Relaxed point defects in InAsO4 (Cmcm)

Each is one defect in a periodic cell, named by the atoms that it adds and removes. Nearby atoms may have rearranged, and its site needn't be the most stable one. Unless it was free, the lattice is the bulk crystal's, which may come from another functional.

In in place of one As atom (As15In17O64, charge -1, atomic moments summing to 0.8 μB), loosely relaxed in r2SCAN:
96
Lattice="11.1723 0 0 5.5862 -8.2021 -6.8627 5.5862 8.2021 -6.8627" pbc="T T T"
As 13.963 -1.194 -12.007
As 19.554 -1.194 -12.009
O 9.792 -0.207 -12.003
O 12.552 -0.207 -12.005
O 15.361 -0.188 -12.01
O 18.156 -0.188 -12.011
O 13.961 -2.034 -10.558
O 19.554 -2.035 -10.561
O 16.758 2.063 -10.56
In 8.377 -4.112 -10.281
In 13.973 -4.112 -10.28
In 16.76 -0.001 -10.296
In 11.174 -0.118 -10.248
O 11.173 1.932 -10.198
O 11.172 -2.174 -10.014
O 16.758 -2.074 -10.044
O 8.481 2.021 -10.028
O 13.867 2.023 -10.024
O 6.994 -3.891 -8.583
O 15.354 -3.892 -8.584
As 16.76 -2.902 -8.586
O 15.377 0.218 -8.594
O 18.144 0.22 -8.596
As 8.412 1.17 -8.582
As 13.937 1.169 -8.581
O 18.168 4.248 -8.605
O 9.766 4.314 -8.574
O 12.577 4.313 -8.573
O 15.349 4.251 -8.607
As 16.76 5.241 -8.612
As 11.172 5.305 -8.572
O 9.761 -3.96 -8.544
O 12.585 -3.958 -8.544
As 11.172 -2.974 -8.539
O 9.743 0.084 -8.525
O 12.607 0.081 -8.525
O 16.76 -2.043 -7.153
O 8.321 -6.184 -7.135
O 14.026 -6.184 -7.136
O 11.172 -2.106 -7.114
O 8.395 2.021 -7.139
O 13.952 2.019 -7.137
O 16.759 6.05 -7.143
O 11.173 6.133 -7.114
O 16.76 -6.259 -6.94
In 16.759 0.023 -6.868
In 8.387 4.092 -6.874
In 13.956 4.092 -6.874
In 16.757 8.113 -6.914
In 8.361 -4.066 -6.82
In 13.982 -4.064 -6.822
In 11.175 -0.014 -6.848
O 11.175 -6.139 -6.589
O 8.422 -1.944 -6.619
O 13.923 -1.941 -6.621
O 5.589 2.105 -6.602
O 11.174 2.081 -6.603
O 8.374 6.168 -6.593
O 13.974 6.17 -6.595
O 4.202 -0.151 -5.151
O 6.972 -0.15 -5.153
O 15.35 3.928 -5.151
In 5.586 -5.361 -5.146
As 11.172 -5.288 -5.144
O 9.811 -4.267 -5.144
O 12.534 -4.267 -5.143
O 7.162 -4.098 -5.138
O 15.182 -4.096 -5.14
As 8.384 -1.15 -5.148
As 13.963 -1.149 -5.149
O 9.786 -0.134 -5.149
O 12.561 -0.132 -5.149
As 5.586 2.936 -5.15
As 11.173 2.907 -5.148
O 6.996 3.927 -5.148
O 9.772 3.915 -5.148
O 12.574 3.915 -5.146
O 8.423 -1.93 -3.67
O 13.922 -1.933 -3.673
O 5.584 2.104 -3.698
O 11.17 2.08 -3.694
In 13.973 -4.051 -3.468
In 8.372 -4.05 -3.467
In 5.589 0.02 -3.433
In 11.172 -0.013 -3.444
O 11.174 -2.106 -3.181
O 2.781 2.02 -3.164
O 8.388 2.019 -3.164
O 5.585 -2.047 -3.147
O 9.737 0.089 -1.776
O 12.606 0.091 -1.775
O 4.204 0.211 -1.712
O 6.968 0.209 -1.712
As 2.769 1.17 -1.718
As 8.403 1.17 -1.719
In 5.584 0.005 -0.007
